Relaxed structures from a DFT study of the N vacancy at the threading screw (c-type) dislocation in GaN (P63mc)

They can include metastable forms and reference structures, such as a clean host or a free molecule. Learned potentials proposed many of the starting structures, and made any amorphous part.

The defect in the dipole's cell (Ga336N335, charge -2, net moment 1 μB), relaxed in r2SCAN:
671
Lattice="17.5781 -19.2567 2.5678 20.6375 19.2567 -2.5087 0 0 10.3674" pbc="T T T"
N 15.391 13.295 -1.379
N 16.967 10.535 -1.33
N 23.314 10.557 -1.309
N 24.901 13.321 -1.299
N 20.14 10.551 -1.241
N 18.556 13.309 -1.185
N 21.729 13.318 -1.163
N 20.138 16.077 -0.951
N 23.306 16.086 -0.995
Ga 13.746 8.712 -0.903
Ga 26.524 8.712 -0.909
Ga 15.349 11.459 -0.787
Ga 24.929 5.972 -0.686
Ga 16.94 8.708 -0.674
Ga 23.333 8.718 -0.673
Ga 24.929 11.465 -0.742
Ga 15.339 5.958 -0.648
Ga 20.136 8.716 -0.595
Ga 18.538 11.46 -0.613
Ga 21.735 11.465 -0.599
Ga 16.942 14.21 -0.566
Ga 18.537 5.966 -0.501
Ga 21.732 5.975 -0.51
Ga 20.134 14.21 -0.461
Ga 23.328 14.215 -0.514
N 4.262 3.243 -0.255
Ga 16.944 3.218 -0.317
Ga 20.135 3.225 -0.269
Ga 23.324 3.237 -0.342
Ga 18.536 16.958 -0.247
Ga 21.716 16.962 -0.23
N 32.871 3.199 -0.051
Ga 12.194 0.464 0.025
Ga 15.375 0.47 -0.001
Ga 18.555 0.472 0.015
Ga 21.728 0.482 0.028
Ga 24.885 0.502 0.009
N 7.501 3.235 0.059
N 9.266 0.389 0.234
Ga 2.645 2.288 0.224
Ga 17 -2.284 0.329
Ga 23.382 -2.255 0.412
Ga 5.835 2.287 0.351
Ga 34.487 2.262 0.35
N 29.765 3.289 0.414
N 31.249 5.994 0.412
N 28.273 -3.139 0.538
Ga 13.82 -2.285 0.482
N 9.052 5.958 0.51
Ga 31.261 2.218 0.579
Ga 26.598 -2.174 0.662
N 10.617 8.713 0.71
N 29.652 8.724 0.7
N 29.793 -5.939 0.835
Ga 24.986 -4.99 0.81
N 8.95 -3.152 0.77
N 10.737 3.222 0.815
Ga 32.86 4.996 0.785
N 7.432 -5.932 0.908
Ga 12.24 -5.03 0.9
Ga 10.633 -2.249 0.935
Ga 9.051 2.388 0.876
Ga 7.395 5.037 0.876
N 28.058 5.94 0.88
N 12.216 5.954 0.983
N 26.485 8.721 1.047
Ga 10.648 -7.782 1.122
Ga 26.569 -7.76 1.101
N 13.788 8.707 1.053
Ga 28.158 -4.958 1.223
N 31.438 -3.187 1.168
Ga 29.721 4.967 1.217
Ga 8.985 7.789 1.16
N 15.391 11.444 1.167
N 24.902 11.489 1.214
N 5.821 -3.171 1.31
N 15.363 5.929 1.309
N 24.895 5.951 1.269
N 16.96 8.692 1.28
N 23.311 8.719 1.281
N 18.553 11.467 1.341
Ga 9.062 -4.994 1.353
N 13.789 3.145 1.447
N 26.403 3.157 1.377
Ga 10.58 5.032 1.399
N 21.715 5.953 1.444
N 20.133 8.71 1.359
N 21.727 11.478 1.355
N 16.978 14.228 1.389
N 23.314 14.248 1.441
Ga 7.478 -7.784 1.48
Ga 29.738 -7.768 1.467
N 34.554 -3.18 1.521
N 18.54 5.939 1.453
Ga 12.16 7.799 1.549
Ga 28.115 7.764 1.504
N 20.143 14.235 1.493
Ga 29.835 -2.163 1.598
N 16.951 3.173 1.64
N 23.258 3.193 1.613
Ga 31.342 -5.027 1.708
N 7.168 -0.377 1.66
N 20.117 3.185 1.686
Ga 26.525 10.546 1.699
Ga 13.751 10.552 1.661
N 18.554 16.993 1.707
N 21.722 16.999 1.725
Ga 5.88 -5.04 1.776
N 1.055 -0.414 1.844
N 4.18 -0.395 1.801
N 33.027 -0.385 1.832
Ga 26.528 5.004 1.798
Ga 15.341 7.793 1.85
Ga 24.932 7.794 1.833
Ga 7.4 -2.259 1.885
N 36.132 -0.416 1.905
Ga 27.711 1.686 1.939
Ga 13.745 5.036 1.878
Ga 16.948 10.534 1.901
Ga 23.335 10.552 1.92
Ga 15.366 13.267 1.854
Ga 24.932 13.307 1.929
N 29.904 -0.312 2.023
N 12.241 0.295 1.98
N 15.394 0.399 1.955
N 18.552 0.422 1.97
N 21.701 0.426 1.984
N 24.812 0.4 1.963
Ga 18.54 7.796 2.003
Ga 21.736 7.805 2
Ga 20.139 10.549 1.989
Ga 18.541 13.293 2.044
Ga 32.937 -2.28 2.15
Ga 12.222 2.224 2.061
Ga 16.941 5.049 2.106
Ga 23.331 5.06 2.078
Ga 21.736 13.299 2.066
N 18.633 -16.02 2.238
Ga 4.257 -2.285 2.183
N 2.636 2.352 2.18
Ga 20.136 5.055 2.167
Ga 23.326 16.052 2.232
N 15.436 -16.026 2.277
N 17 -2.336 2.284
N 20.182 -2.33 2.275
Ga 8.806 0.343 2.307
Ga 15.367 2.292 2.326
Ga 24.851 2.308 2.275
N 34.481 2.347 2.313
N 5.814 2.379 2.3
Ga 20.129 16.042 2.277
N 13.827 -2.36 2.434
N 23.371 -2.336 2.371
Ga 18.541 2.303 2.406
Ga 21.711 2.309 2.405
N 17.013 -13.287 2.485
N 20.221 -13.282 2.505
N 18.602 -5.074 2.491
N 21.795 -5.071 2.55
N 13.802 -13.293 2.617
N 18.611 -10.549 2.6
N 17.007 -7.815 2.626
N 20.207 -7.81 2.622
N 15.412 -5.081 2.582
N 26.594 -2.359 2.639
Ga 2.618 0.461 2.583
Ga 5.725 0.473 2.581
Ga 31.484 0.506 2.638
N 31.266 2.403 2.574
N 23.43 -13.285 2.693
N 15.406 -10.554 2.666
N 21.816 -10.545 2.687
Ga 16.983 -0.453 2.708
Ga 20.14 -0.448 2.716
Ga 34.549 0.449 2.669
Ga 37.689 0.455 2.655
N 32.857 5.082 2.745
Ga 17.034 -16.974 2.784
N 13.812 -7.815 2.781
N 23.406 -7.803 2.769
N 24.99 -5.062 2.764
Ga 13.834 -0.459 2.757
Ga 23.284 -0.442 2.758
Ga 26.422 -0.443 2.848
N 8.966 2.27 2.83
N 7.425 5.064 2.83
N 12.207 -10.53 2.878
N 25.015 -10.546 2.927
N 12.227 -5.094 2.853
N 10.676 -2.423 2.895
Ga 18.612 -14.221 3.047
Ga 18.599 -3.205 2.987
Ga 21.777 -3.198 3.035
Ga 4.21 3.215 2.971
Ga 15.42 -14.23 3.097
Ga 21.798 -14.218 3.144
N 10.606 -7.776 3.079
N 26.595 -7.797 3.057
Ga 15.433 -3.213 3.069
Ga 10.713 -0.538 3.109
N 9.031 7.774 3.119
Ga 17.015 -11.475 3.223
Ga 20.202 -11.465 3.237
Ga 17.019 -5.966 3.204
Ga 20.198 -5.955 3.192
N 28.179 -5.066 3.178
Ga 24.967 -3.178 3.223
Ga 32.878 3.198 3.17
N 29.627 4.992 3.19
Ga 15.426 -8.727 3.33
Ga 18.609 -8.716 3.255
Ga 21.793 -8.706 3.331
Ga 23.379 -5.945 3.331
N 9.008 -4.996 3.314
Ga 7.381 3.183 3.272
Ga 13.823 -11.482 3.357
Ga 23.384 -11.463 3.408
N 7.431 -7.761 3.438
N 29.781 -7.787 3.423
Ga 13.848 -5.98 3.376
Ga 12.296 -3.246 3.361
N 10.625 4.977 3.361
Ga 12.237 -8.712 3.55
N 29.874 -2.555 3.52
N 12.201 7.761 3.508
N 28.066 7.773 3.463
Ga 10.653 -11.477 3.637
Ga 24.971 -8.705 3.553
Ga 26.545 -5.946 3.633
Ga 31.274 5.911 3.628
N 13.786 10.54 3.618
Ga 10.651 -5.946 3.715
N 31.418 -5.089 3.657
N 5.847 -4.985 3.735
Ga 29.613 3.116 3.692
Ga 8.979 5.935 3.734
N 26.489 10.55 3.655
Ga 28.144 -3.224 3.751
N 7.431 -2.175 3.844
N 27.94 2.14 3.784
N 13.79 4.992 3.836
N 26.454 5.013 3.752
N 15.371 7.772 3.806
N 24.894 7.789 3.789
N 15.376 13.31 3.807
Ga 9.059 -8.714 3.877
Ga 28.147 -8.699 3.887
Ga 10.571 8.714 3.937
Ga 29.698 8.695 3.925
N 16.963 10.541 3.855
N 20.138 10.552 3.943
N 23.314 10.555 3.875
N 24.9 13.319 3.885
Ga 9.078 -3.174 3.976
Ga 29.733 -0.672 3.952
N 12.237 2.18 4.007
Ga 10.564 3.145 4.008
N 23.296 5.033 4.034
N 18.547 7.784 3.956
N 21.721 7.793 3.953
N 18.548 13.314 3.999
N 21.726 13.319 4.021
Ga 7.477 -5.944 4.135
Ga 29.738 -5.944 4.053
N 32.974 -2.262 4.103
N 4.261 -2.236 4.139
N 16.957 5.017 4.061
N 20.129 5.03 4.121
Ga 28.112 5.928 4.099
N 24.838 2.255 4.231
Ga 12.151 5.943 4.21
N 20.124 16.081 4.232
N 23.3 16.087 4.188
N 15.371 2.25 4.28
Ga 13.746 8.713 4.28
Ga 26.528 8.703 4.273
Ga 31.365 -3.288 4.416
N 18.541 2.267 4.361
N 21.704 2.273 4.36
Ga 15.343 11.467 4.397
Ga 24.93 11.462 4.441
Ga 5.899 -3.184 4.535
N 2.659 0.502 4.535
N 5.857 0.536 4.514
Ga 26.498 3.205 4.519
Ga 15.339 5.959 4.536
Ga 24.93 5.964 4.494
Ga 16.938 8.711 4.51
Ga 23.335 8.715 4.51
N 31.329 0.455 4.643
N 34.52 0.485 4.624
N 37.694 0.493 4.609
Ga 20.136 8.717 4.589
Ga 18.536 11.464 4.57
Ga 21.735 11.464 4.584
Ga 16.933 14.218 4.616
N 17.031 -16.915 4.742
Ga 34.514 -3.216 4.742
N 13.767 -0.509 4.713
N 16.959 -0.491 4.663
N 20.13 -0.486 4.671
N 23.277 -0.487 4.713
Ga 13.736 3.207 4.67
Ga 18.537 5.968 4.682
Ga 21.733 5.973 4.672
Ga 20.13 14.212 4.723
Ga 23.326 14.214 4.669
N 26.337 -0.534 4.813
Ga 23.316 3.234 4.848
N 18.584 -3.23 4.942
Ga 7.51 -0.407 4.899
Ga 28.005 0.394 4.928
N 4.26 3.244 4.929
Ga 16.942 3.219 4.867
Ga 20.131 3.227 4.917
Ga 18.518 16.959 4.937
N 18.615 -14.172 5.002
N 15.383 -3.235 5.025
N 21.783 -3.228 4.991
Ga 4.266 -0.452 5.035
Ga 21.709 16.962 4.953
N 15.417 -14.175 5.053
N 21.809 -14.164 5.098
N 20.202 -5.966 5.147
Ga 1.067 -0.462 5.075
Ga 32.89 -0.479 5.075
Ga 36.097 -0.471 5.137
N 10.465 -0.407 5.089
N 32.831 3.223 5.13
N 17.01 -11.44 5.177
N 20.212 -11.436 5.191
N 18.608 -8.704 5.209
N 16.999 -5.969 5.158
N 24.989 -3.233 5.186
Ga 12.193 0.464 5.21
Ga 15.373 0.47 5.184
Ga 18.55 0.473 5.201
Ga 21.712 0.483 5.218
Ga 24.846 0.509 5.228
N 7.5 3.235 5.244
N 13.807 -11.442 5.313
N 15.403 -8.707 5.284
N 21.812 -8.704 5.286
N 13.792 -5.967 5.333
N 23.407 -5.967 5.289
N 12.163 -3.211 5.325
N 23.413 -11.445 5.363
N 9.264 0.389 5.419
Ga 2.641 2.289 5.408
Ga 15.431 -16.055 5.507
Ga 18.613 -16.048 5.467
N 12.197 -8.707 5.506
N 25.014 -8.712 5.511
Ga 16.996 -2.285 5.514
Ga 20.18 -2.279 5.505
Ga 5.833 2.288 5.535
Ga 34.461 2.268 5.53
N 10.605 -11.473 5.596
N 26.611 -5.951 5.596
Ga 23.365 -2.267 5.595
N 31.231 5.963 5.586
Ga 17.014 -13.303 5.714
Ga 20.198 -13.294 5.734
N 10.589 -5.942 5.674
Ga 18.602 -5.037 5.721
N 28.219 -3.158 5.721
Ga 13.818 -2.286 5.667
Ga 31.246 2.225 5.73
N 29.563 3.198 5.699
N 9.053 5.96 5.694
Ga 13.826 -13.309 5.842
Ga 18.606 -10.545 5.831
N 9.018 -8.71 5.834
N 28.195 -8.718 5.845
Ga 15.419 -5.043 5.813
Ga 21.789 -5.028 5.781
Ga 23.379 -13.297 5.92
Ga 15.419 -10.553 5.895
Ga 21.792 -10.54 5.917
Ga 17.013 -7.795 5.856
Ga 20.2 -7.787 5.853
Ga 26.528 -2.239 5.87
N 10.618 8.717 5.894
N 29.65 8.723 5.882
Ga 13.827 -7.801 6.012
Ga 23.386 -7.781 6
N 29.783 -5.94 6.014
Ga 24.968 -5.013 5.999
N 8.948 -3.153 5.955
N 10.737 3.222 5.999
Ga 32.864 5.006 5.982
Ga 12.23 -10.562 6.105
N 7.431 -5.935 6.092
Ga 12.238 -5.032 6.084
Ga 10.631 -2.25 6.119
Ga 9.051 2.389 6.06
Ga 7.395 5.038 6.06
N 28.045 5.959 6.052
Ga 24.978 -10.544 6.155
N 12.217 5.955 6.167
N 13.788 8.709 6.236
N 26.482 8.724 6.229
Ga 10.645 -7.785 6.305
Ga 26.565 -7.768 6.286
Ga 8.986 7.791 6.344
N 15.389 11.451 6.35
Ga 28.145 -4.973 6.405
N 31.366 -3.15 6.357
Ga 29.704 4.999 6.391
N 24.894 5.95 6.449
N 24.901 11.489 6.397
Ga 9.061 -4.996 6.537
N 5.818 -3.171 6.494
N 26.469 3.169 6.468
N 15.365 5.929 6.493
N 16.96 8.693 6.464
N 20.135 8.707 6.542
N 23.311 8.716 6.464
N 18.554 11.465 6.523
N 21.728 11.476 6.538
Ga 29.736 -7.768 6.649
N 13.793 3.144 6.631
Ga 10.58 5.033 6.583
N 18.543 5.937 6.637
N 21.721 5.947 6.627
N 16.983 14.227 6.57
N 23.315 14.247 6.624
Ga 7.478 -7.787 6.664
N 34.524 -3.168 6.7
Ga 12.16 7.8 6.733
Ga 28.113 7.775 6.692
N 20.145 14.233 6.676
Ga 29.725 -2.163 6.756
N 7.166 -0.377 6.844
N 16.96 3.171 6.824
N 23.32 3.181 6.804
Ga 13.752 10.553 6.846
Ga 31.32 -5.013 6.886
N 28.242 0.358 6.898
Ga 28.129 2.308 6.947
N 20.139 3.181 6.872
Ga 26.524 10.548 6.883
N 18.566 16.991 6.89
N 21.728 16.998 6.907
Ga 5.878 -5.042 6.96
N 1.039 -0.413 7.029
N 4.174 -0.395 6.985
N 32.895 -0.375 7.042
Ga 26.528 5.031 6.968
Ga 15.342 7.793 7.034
Ga 24.932 7.796 7.018
Ga 15.365 13.275 7.037
Ga 7.398 -2.26 7.068
N 36.087 -0.414 7.091
N 15.402 0.399 7.139
Ga 13.746 5.036 7.062
Ga 16.947 10.536 7.084
Ga 23.336 10.55 7.104
Ga 24.932 13.307 7.112
N 12.245 0.295 7.165
N 18.572 0.421 7.156
N 21.754 0.426 7.172
N 24.963 0.42 7.186
Ga 12.225 2.224 7.245
Ga 18.541 7.795 7.186
Ga 21.738 7.801 7.183
Ga 20.14 10.546 7.173
Ga 18.544 13.29 7.227
Ga 21.737 13.297 7.249
Ga 32.902 -2.281 7.338
N 29.529 -0.268 7.268
Ga 16.944 5.048 7.29
Ga 23.337 5.055 7.266
N 18.627 -16.02 7.422
Ga 4.253 -2.285 7.367
N 2.632 2.351 7.364
Ga 20.141 5.053 7.352
Ga 23.33 16.051 7.415
N 15.418 -16.025 7.464
N 17.006 -2.336 7.468
N 20.196 -2.326 7.46
Ga 8.805 0.342 7.491
Ga 15.373 2.292 7.51
Ga 24.951 2.322 7.481
N 34.462 2.348 7.487
N 5.812 2.379 7.484
Ga 20.137 16.04 7.46
N 13.829 -2.36 7.618
N 23.401 -2.321 7.551
Ga 18.556 2.303 7.591
Ga 21.747 2.31 7.589
N 17.011 -13.287 7.669
N 20.22 -13.281 7.689
N 18.606 -5.071 7.675
N 21.805 -5.06 7.735
N 31.246 2.435 7.716
N 13.797 -13.291 7.801
N 15.405 -10.553 7.85
N 18.611 -10.547 7.784
N 17.008 -7.813 7.81
N 20.211 -7.805 7.806
N 15.413 -5.081 7.766
N 26.639 -2.317 7.84
Ga 34.49 0.449 7.846
Ga 2.609 0.461 7.766
Ga 5.722 0.472 7.764
Ga 37.665 0.453 7.837
Ga 31.35 0.552 7.828
N 23.43 -13.283 7.878
N 21.818 -10.541 7.872
Ga 13.839 -0.459 7.941
Ga 16.995 -0.452 7.891
Ga 20.172 -0.443 7.9
Ga 23.367 -0.426 7.936
N 32.852 5.084 7.937
Ga 17.024 -16.972 7.969
N 13.81 -7.818 7.965
N 23.412 -7.793 7.955
N 12.228 -5.094 8.036
N 25.007 -5.036 7.956
Ga 26.617 -0.389 7.997
N 8.965 2.27 8.014
N 7.425 5.064 8.014
N 12.2 -10.541 8.061
N 25.017 -10.54 8.112
N 10.677 -2.423 8.079
Ga 18.611 -14.22 8.232
N 26.602 -7.782 8.243
Ga 18.609 -3.201 8.171
Ga 21.799 -3.183 8.219
Ga 4.208 3.214 8.155
Ga 15.417 -14.229 8.282
Ga 21.797 -14.216 8.328
N 10.606 -7.778 8.263
Ga 15.437 -3.212 8.252
Ga 10.714 -0.537 8.291
N 29.635 5.091 8.333
N 9.031 7.775 8.303
Ga 17.015 -11.474 8.407
Ga 20.203 -11.463 8.421
Ga 18.612 -8.713 8.439
Ga 17.023 -5.964 8.388
Ga 20.205 -5.949 8.376
N 28.206 -5.036 8.366
Ga 25.005 -3.144 8.419
Ga 32.873 3.193 8.363
Ga 13.823 -11.481 8.542
Ga 15.427 -8.727 8.514
Ga 21.798 -8.7 8.515
Ga 23.392 -5.93 8.516
N 9.009 -4.997 8.497
Ga 12.298 -3.246 8.545
Ga 7.38 3.183 8.455
N 10.625 4.977 8.545
Ga 23.387 -11.459 8.592
N 7.431 -7.762 8.621
N 29.784 -7.782 8.607
Ga 13.849 -5.981 8.56
Ga 12.235 -8.717 8.732
Ga 24.977 -8.696 8.738
N 29.931 -2.412 8.727
N 12.2 7.761 8.691
N 28.063 7.793 8.65
Ga 10.645 -11.486 8.819
Ga 26.563 -5.926 8.819
N 31.414 -5.066 8.836
Ga 31.282 5.948 8.826
N 13.787 10.538 8.802
N 26.487 10.557 8.839
Ga 10.652 -5.947 8.898
N 5.848 -4.986 8.918
Ga 28.205 -3.195 8.947
N 27.964 2.336 8.872
Ga 29.684 3.252 8.93
N 26.45 5.034 8.928
Ga 8.979 5.936 8.918
N 7.433 -2.176 9.027
N 13.789 4.992 9.02
N 15.371 7.771 8.99
N 24.891 7.797 8.972
Ga 9.06 -8.714 9.061
Ga 28.15 -8.695 9.071
N 18.548 7.782 9.14
N 21.72 7.794 9.136
Ga 10.571 8.716 9.121
Ga 29.701 8.704 9.11
Ga 29.748 -5.942 9.245
Ga 9.079 -3.175 9.159
N 12.237 2.18 9.19
Ga 10.564 3.145 9.191
N 16.957 5.017 9.245
N 23.295 5.038 9.218
Ga 7.478 -5.944 9.318
N 33.008 -2.263 9.283
N 4.264 -2.237 9.322
N 20.129 5.029 9.305
Ga 28.11 5.948 9.288
Ga 29.71 -0.606 9.4
N 24.871 2.285 9.427
Ga 12.15 5.943 9.393
N 15.372 2.25 9.464
N 18.543 2.267 9.544
N 21.711 2.274 9.54
Ga 31.392 -3.269 9.605
Ga 5.901 -3.185 9.718
N 2.664 0.501 9.717
N 5.859 0.535 9.696
N 16.963 -0.49 9.845
N 31.364 0.435 9.778
N 34.543 0.49 9.79
N 37.704 0.493 9.789
Ga 26.537 3.241 9.784
N 17.022 -16.917 9.924
Ga 34.532 -3.222 9.932
N 13.769 -0.509 9.896
N 20.139 -0.483 9.852
N 23.296 -0.483 9.88
N 26.459 -0.433 9.948
Ga 13.736 3.207 9.854
N 18.59 -3.227 10.125
Ga 7.512 -0.407 10.082
N 15.414 -14.178 10.237
N 18.613 -14.173 10.186
N 15.386 -3.233 10.208
N 21.797 -3.22 10.175
Ga 4.268 -0.453 10.218
Ga 32.93 -0.486 10.243
Ga 28.053 0.744 10.198
N 21.808 -14.164 10.282
N 17.002 -5.968 10.341
N 20.208 -5.963 10.33
Ga 1.073 -0.463 10.257
Ga 36.109 -0.472 10.316
N 10.466 -0.407 10.271
N 17.011 -11.441 10.36
N 20.213 -11.435 10.374
N 18.61 -8.703 10.392
N 25.028 -3.189 10.377
N 13.809 -11.441 10.497
N 23.414 -11.443 10.546
N 15.406 -8.706 10.467
N 21.816 -8.699 10.469
N 13.795 -5.964 10.515
N 23.421 -5.952 10.472
N 12.164 -3.209 10.508
Ga 18.608 -16.05 10.65
Ga 15.421 -16.061 10.689
N 12.202 -8.698 10.688
N 25.018 -8.707 10.694
Ga 20.188 -2.277 10.686
N 10.614 -11.448 10.773
N 26.624 -5.939 10.777
Ga 17.012 -13.305 10.898
Ga 20.197 -13.294 10.917
N 10.59 -5.939 10.857
Ga 18.606 -5.035 10.904
Ga 13.826 -13.308 11.03
Ga 18.607 -10.545 11.014
N 9.019 -8.703 11.017
N 28.197 -8.715 11.029
Ga 17.015 -7.794 11.04
Ga 20.202 -7.785 11.036
Ga 15.422 -5.041 10.996
Ga 21.795 -5.023 10.962
Ga 23.379 -13.296 11.103
Ga 15.421 -10.553 11.08
Ga 21.794 -10.537 11.1
Ga 13.831 -7.796 11.195
Ga 23.392 -7.773 11.182
Ga 12.237 -10.55 11.29
Ga 24.979 -10.541 11.338
